Relaxed crystal structures

Tl3SeBr (Pnma), relaxed in HSE06+D3:
{"group": "Pnma", "cell": {"a": 8.926, "b": 4.378, "c": 15.851}, "sites": [["Tl", "4c", 0.2799, 0.25, 0.248], ["Tl", "4c", 0.1485, 0.25, -0.0051], ["Tl", "4c", 0.0626, 0.25, 0.6067], ["Se", "4c", 0.1617, 0.25, 0.4196], ["Br", "4c", 0.4737, 0.25, 0.6799]]}

Tl2AlSe2Br (I-4m2), relaxed in HSE06+D3:
{"group": "I-4m2", "cell": {"a": 3.818, "c": 21.838}, "sites": [["Tl", "4e", 0, 0, 0.4082], ["Al", "2c", 0, 0.5, 0.25], ["Se", "4e", 0, 0, 0.1837], ["Br", "2a", 0, 0, 0]]}

Tl2AlSe2Br (Cmme), relaxed in HSE06+D3:
{"group": "Cmme", "cell": {"a": 6.005, "b": 21.499, "c": 5.586}, "sites": [["Al", "4a", 0.25, 0, 0], ["Se", "8m", 0, 0.0611, 0.2325], ["Tl", "8m", 0, 0.1556, 0.7509], ["Br", "4g", 0, 0.25, 0.2346]]}

Cu3Al2Se4Br (I-4m2), relaxed in HSE06+D3:
{"group": "I-4m2", "cell": {"a": 3.879, "c": 28.2}, "sites": [["Cu", "4f", 0, 0.5, 0.0536], ["Cu", "2c", 0, 0.5, 0.25], ["Al", "4f", 0, 0.5, 0.6509], ["Se", "4e", 0, 0, 0.3985], ["Se", "4e", 0, 0, 0.2003], ["Br", "2a", 0, 0, 0]]}

Tl3SeBr (Pnma), relaxed in r2SCAN:
{"group": "Pnma", "cell": {"a": 9.179, "b": 4.469, "c": 16.387}, "sites": [["Tl", "4c", 0.2752, 0.25, 0.2506], ["Tl", "4c", 0.1506, 0.25, -0.0148], ["Tl", "4c", 0.0656, 0.25, 0.6052], ["Se", "4c", 0.1565, 0.25, 0.4186], ["Br", "4c", 0.4769, 0.25, 0.6827]]}

Tl7Se2Br3 (P21/m), relaxed in r2SCAN:
{"group": "P2_1/m", "cell": {"a": 14.371, "b": 4.508, "c": 13.144, "beta": 82.5}, "sites": [["Se", "2e", 0.1303, 0.25, -0.0481], ["Se", "2e", 0.6253, 0.25, -0.0237], ["Tl", "2e", 0.2601, 0.25, 0.126], ["Tl", "2e", 0.7496, 0.25, 0.1529], ["Tl", "2e", 0.4564, 0.25, 0.8737], ["Tl", "2e", 0.9363, 0.25, 0.8938], ["Tl", "2e", 0.0717, 0.25, 0.6288], ["Tl", "2e", 0.3985, 0.25, 0.6096], ["Tl", "2e", 0.7361, 0.25, 0.6604], ["Br", "2e", 0.0905, 0.25, 0.3888], ["Br", "2e", 0.4339, 0.25, 0.3637], ["Br", "2e", 0.7605, 0.25, 0.4242]]}

Tl3SeBr (Cmc21), relaxed in r2SCAN:
{"group": "Cmc2_1", "cell": {"a": 4.262, "b": 13.51, "c": 12.408}, "sites": [["Se", "4a", 0, -0.0425, 0], ["Br", "4a", 0, 0.2215, 0.18], ["Tl", "4a", 0, 0.8918, 0.2237], ["Tl", "4a", 0, 0.6156, -0.0069], ["Tl", "4a", 0, 0.6808, 0.4202]]}

Tl2AgSeBr (Pnma), relaxed in HSE06+D3:
{"group": "Pnma", "cell": {"a": 8.955, "b": 4.56, "c": 14.036}, "sites": [["Tl", "4c", 0.4192, 0.25, 0.213], ["Ag", "4c", 0.0187, 0.25, -0.0584], ["Tl", "4c", -0.1195, 0.25, 0.5563], ["Se", "4c", 0.3278, 0.25, 0.4108], ["Br", "4c", 0.3292, 0.25, 0.7133]]}

Th2N2SeBr (Cmce), relaxed in r2SCAN:
{"group": "Cmce", "cell": {"a": 28.739, "b": 5.923, "c": 5.923}, "sites": [["Th", "8d", 0.4184, 0, 0], ["Th", "8d", 0.1591, 0, 0], ["N", "16g", 0.1201, 0.2524, 0.2524], ["Se", "8f", 0, 0.1422, 0.1422], ["Br", "8d", 0.2844, 0, 0]]}

Tl6Se2IBr (Pmn21), relaxed in HSE06+D3:
{"group": "Pmn2_1", "cell": {"a": 4.379, "b": 9.169, "c": 15.943}, "sites": [["Tl", "2a", 0, 0.0253, 0.248], ["Tl", "2a", 0, 0.5465, 0.2464], ["Tl", "2a", 0, 0.9128, 1.0005], ["Tl", "2a", 0, 0.3915, 0.5081], ["Tl", "2a", 0, 0.8041, 0.6064], ["Tl", "2a", 0, 0.3109, 0.8938], ["Se", "2a", 0, 0.9098, 0.4191], ["Se", "2a", 0, 0.4147, 0.0792], ["Br", "2a", 0, 0.2149, 0.6799], ["I", "2a", 0, 0.715, 0.8238]]}

WSeBr (F-43m), relaxed in HSE06+D3:
{"group": "F-43m", "cell": {"a": 9.991}, "sites": [["W", "16e", 0.4016, 0.4016, 0.4016], ["Se", "16e", 0.6396, 0.6396, 0.6396], ["Br", "16e", 0.13, 0.13, 0.13]]}

W2Se2IBr (P-4m2), relaxed in HSE06+D3:
{"group": "P-4m2", "cell": {"a": 7.196, "c": 10.096}, "sites": [["W", "4j", 0.3079, 0, 0.1568], ["W", "4k", 0.1955, 0.5, 0.6485], ["Se", "4j", 0.2266, 0, 0.3937], ["Se", "4k", 0.2775, 0.5, 0.8847], ["I", "4j", 0.2492, 0, 0.8731], ["Br", "4k", 0.2659, 0.5, 0.3819]]}
